Relaxed structures from a DFT study of interstitial O in ZnO (P63mc)

They can include metastable forms and reference structures, such as a clean host or a free molecule. Learned potentials proposed many of the starting structures, and made any amorphous part.

A periodic cell (O151Zn150), relaxed in HSEsol:
301
Lattice="16.0773 0 0 -8.0386 13.9233 0 0 0 15.5023" pbc="T T T"
Zn 6.46 1.855 0
Zn 12.831 1.855 0
Zn 8.044 4.633 0
Zn 11.248 4.633 0
Zn -1.649 4.695 0.007
Zn 4.863 4.695 0.007
Zn -3.22 7.416 0.002
Zn 6.434 7.416 0.002
Zn -4.8 10.128 0.005
Zn 8.014 10.128 0.005
Zn -6.432 12.694 0.036
Zn -0.208 2.019 0.115
Zn 3.422 2.019 0.115
O -6.432 12.976 1.949
O 6.446 1.859 1.964
O 9.646 1.858 1.961
O 12.846 1.859 1.964
O 8.041 4.64 1.964
O 11.251 4.64 1.964
O -1.623 4.663 1.971
O 1.607 4.65 1.966
O 4.837 4.663 1.971
O -3.223 7.429 1.966
O -0.004 7.434 1.96
O 3.218 7.434 1.96
O 6.437 7.429 1.966
O 9.646 7.419 1.962
O -4.824 10.203 1.968
O -1.61 10.212 1.957
O 1.607 10.215 1.962
O 4.824 10.212 1.957
O 8.038 10.203 1.968
O -3.217 13 1.961
O 0 12.997 1.961
O 3.214 12.997 1.961
O 6.431 13 1.961
O -0.073 1.907 2.066
O 3.287 1.907 2.066
Zn 1.607 0.96 2.464
Zn 4.86 0.918 2.622
Zn 8.047 0.926 2.587
Zn 11.245 0.926 2.587
Zn 14.432 0.918 2.622
Zn 6.433 3.714 2.586
Zn 9.646 3.711 2.585
Zn 12.859 3.714 2.586
Zn -0.009 3.767 2.627
Zn 3.223 3.767 2.627
Zn -1.612 6.516 2.59
Zn 1.607 6.512 2.576
Zn 4.826 6.516 2.59
Zn 8.039 6.494 2.585
Zn 11.253 6.494 2.585
Zn -3.211 9.283 2.585
Zn -0.001 9.289 2.578
Zn 3.215 9.289 2.578
Zn 6.425 9.283 2.585
Zn 9.646 9.273 2.582
Zn -4.815 12.063 2.587
Zn -1.607 12.067 2.573
Zn 1.607 12.069 2.581
Zn 4.821 12.067 2.573
Zn 8.03 12.063 2.587
O 1.607 0.933 4.484
O 8.041 0.929 4.55
O 11.25 0.929 4.55
O 6.433 3.715 4.55
O 9.646 3.712 4.549
O 12.858 3.715 4.55
O 1.607 6.511 4.541
O 8.038 6.497 4.549
O 11.254 6.497 4.549
O -3.213 9.284 4.547
O 0 9.287 4.543
O 3.214 9.287 4.543
O 6.427 9.284 4.547
O 9.646 9.277 4.544
O -4.823 12.066 4.546
O -1.604 12.066 4.539
O 1.607 12.07 4.546
O 4.818 12.066 4.539
O 8.037 12.066 4.546
O 4.837 0.925 4.578
O 14.455 0.925 4.578
O -0.003 3.736 4.583
O 3.217 3.736 4.583
O -1.61 6.506 4.552
O 4.824 6.506 4.552
Zn 0.011 1.855 5.133
Zn 3.203 1.855 5.133
Zn -6.432 13.018 5.136
Zn 6.441 1.863 5.177
Zn 9.646 1.857 5.172
Zn 12.851 1.863 5.177
Zn 8.041 4.642 5.169
Zn 11.251 4.642 5.169
Zn -1.622 4.652 5.177
Zn 1.607 4.664 5.182
Zn 4.836 4.652 5.177
Zn -3.22 7.43 5.169
Zn -0.001 7.433 5.166
Zn 3.215 7.433 5.166
Zn 6.434 7.43 5.169
Zn 9.646 7.423 5.168
Zn -4.826 10.208 5.157
Zn -1.606 10.213 5.165
Zn 1.607 10.214 5.163
Zn 4.821 10.213 5.165
Zn 8.04 10.207 5.157
Zn -3.21 12.988 5.164
Zn -0.001 12.995 5.166
Zn 3.215 12.995 5.166
Zn 6.424 12.988 5.164
O 0.001 1.857 7.112
O 3.213 1.857 7.112
O 6.437 1.861 7.138
O 9.646 1.856 7.136
O 12.854 1.861 7.138
O -1.618 4.647 7.138
O 4.832 4.647 7.138
O 8.04 4.641 7.133
O 11.251 4.641 7.133
O 1.607 4.654 7.14
O -3.218 7.426 7.132
O -0.001 7.431 7.13
O 3.215 7.431 7.13
O 6.432 7.426 7.132
O 9.646 7.421 7.13
O -4.824 10.201 7.118
O -1.608 10.212 7.128
O 1.607 10.213 7.128
O 4.822 10.212 7.128
O 8.039 10.201 7.118
O -6.432 12.998 7.11
O -3.208 12.992 7.124
O 0 12.996 7.13
O 3.214 12.996 7.13
O 6.422 12.992 7.124
Zn 1.607 0.931 7.731
Zn 4.823 0.928 7.726
Zn 14.469 0.928 7.726
Zn -0.003 3.716 7.727
Zn 3.217 3.716 7.727
Zn -3.215 9.283 7.746
Zn 0 9.286 7.749
Zn 3.214 9.286 7.749
Zn 6.429 9.283 7.746
Zn 9.646 9.278 7.743
Zn -4.819 12.061 7.713
Zn 1.607 12.068 7.748
Zn 8.034 12.061 7.713
Zn 8.039 0.926 7.755
Zn 11.252 0.926 7.755
Zn 6.434 3.714 7.757
Zn 9.646 3.712 7.753
Zn 12.857 3.714 7.757
Zn -1.607 6.504 7.751
Zn 1.607 6.508 7.756
Zn 4.822 6.504 7.751
Zn 8.038 6.496 7.75
Zn 11.253 6.496 7.75
Zn -1.606 12.067 7.753
Zn 4.82 12.067 7.753
O 1.607 0.924 9.707
O 4.83 0.922 9.693
O 8.038 0.927 9.719
O 11.253 0.927 9.719
O 14.462 0.922 9.693
O -0.001 3.726 9.694
O 3.215 3.726 9.694
O 6.431 3.71 9.72
O 9.646 3.711 9.717
O 12.861 3.71 9.72
O -1.606 6.501 9.713
O 1.607 6.505 9.718
O 4.82 6.501 9.713
O 8.038 6.493 9.714
O 11.253 6.493 9.714
O -3.211 9.278 9.708
O 0 9.286 9.713
O 3.214 9.286 9.713
O 6.425 9.278 9.708
O 9.646 9.277 9.706
O -4.802 12.048 9.674
O 8.017 12.048 9.674
O -1.607 12.067 9.716
O 1.607 12.068 9.713
O 4.821 12.067 9.716
Zn -6.432 12.951 10.237
Zn -0.019 1.87 10.28
Zn 3.233 1.87 10.28
Zn 6.428 1.852 10.335
Zn 9.646 1.856 10.333
Zn 12.864 1.852 10.335
Zn -1.609 4.645 10.327
Zn 1.607 4.645 10.324
Zn 4.823 4.645 10.327
Zn 8.038 4.639 10.336
Zn 11.253 4.639 10.336
Zn -3.217 7.424 10.328
Zn -0.001 7.431 10.334
Zn 3.215 7.431 10.334
Zn 6.431 7.424 10.328
Zn 9.646 7.423 10.331
Zn -4.822 10.203 10.324
Zn -1.609 10.211 10.331
Zn 1.607 10.212 10.332
Zn 4.823 10.211 10.331
Zn 8.036 10.203 10.324
Zn -3.22 12.994 10.325
Zn 0 12.993 10.334
Zn 3.215 12.993 10.334
Zn 6.434 12.994 10.325
O -0.015 1.88 12.25
O 3.229 1.88 12.25
O -6.432 12.903 12.183
O 6.422 1.851 12.301
O 9.646 1.852 12.298
O 12.87 1.851 12.301
O -1.613 4.645 12.29
O 1.607 4.645 12.291
O 4.827 4.645 12.29
O 8.037 4.634 12.3
O 11.254 4.634 12.3
O -3.218 7.419 12.29
O 0 7.431 12.297
O 3.214 7.431 12.297
O 6.432 7.419 12.29
O 9.646 7.413 12.296
O -4.821 10.188 12.285
O -1.609 10.214 12.296
O 1.607 10.214 12.295
O 4.823 10.214 12.296
O 8.035 10.188 12.285
O -3.227 12.999 12.293
O -0.004 12.993 12.298
O 3.218 12.993 12.298
O 6.441 12.999 12.293
Zn 1.607 0.888 12.624
Zn 4.802 0.93 12.917
Zn 8.035 0.926 12.909
Zn 11.257 0.926 12.909
Zn 14.489 0.93 12.917
Zn -0.002 3.721 12.911
Zn 3.216 3.721 12.911
Zn 6.426 3.71 12.914
Zn 9.646 3.708 12.915
Zn 12.866 3.71 12.914
Zn -1.607 6.5 12.908
Zn 1.607 6.501 12.917
Zn 4.821 6.5 12.908
Zn 8.036 6.491 12.912
Zn 11.256 6.491 12.912
Zn -3.212 9.274 12.907
Zn -0.001 9.287 12.914
Zn 3.215 9.287 12.914
Zn 6.426 9.274 12.907
Zn 9.646 9.273 12.909
Zn -4.83 12.051 12.904
Zn -1.617 12.071 12.914
Zn 1.607 12.069 12.915
Zn 4.832 12.071 12.914
Zn 8.044 12.051 12.904
O 1.607 0.359 14.468
O 4.835 0.937 14.888
O 8.046 0.923 14.875
O 11.245 0.923 14.875
O 14.457 0.937 14.888
O 6.434 3.711 14.883
O 9.646 3.706 14.88
O 12.857 3.711 14.883
O -0.044 3.801 14.871
O 3.258 3.801 14.871
O -1.611 6.526 14.871
O 1.607 6.51 14.882
O 4.825 6.526 14.871
O 8.035 6.485 14.879
O 11.256 6.485 14.879
O -3.189 9.255 14.87
O 0.002 9.292 14.878
O 3.212 9.292 14.878
O 6.403 9.255 14.87
O 9.646 9.251 14.879
O -4.765 11.958 14.867
O 7.979 11.958 14.867
O -1.612 12.075 14.879
O 1.607 12.07 14.879
O 4.826 12.075 14.879
O 1.607 1.415 15.421
Zn 9.646 1.852 15.499
Zn 1.607 4.646 15.497
Zn 0.001 7.437 15.495
Zn 3.213 7.437 15.495
Zn 9.646 7.398 15.5
Zn -1.607 10.217 15.492
Zn 1.607 10.216 15.498
Zn 4.821 10.217 15.492
Zn -3.233 12.992 15.494
Zn -0.002 12.992 15.497
Zn 3.216 12.992 15.497
Zn 6.447 12.992 15.494
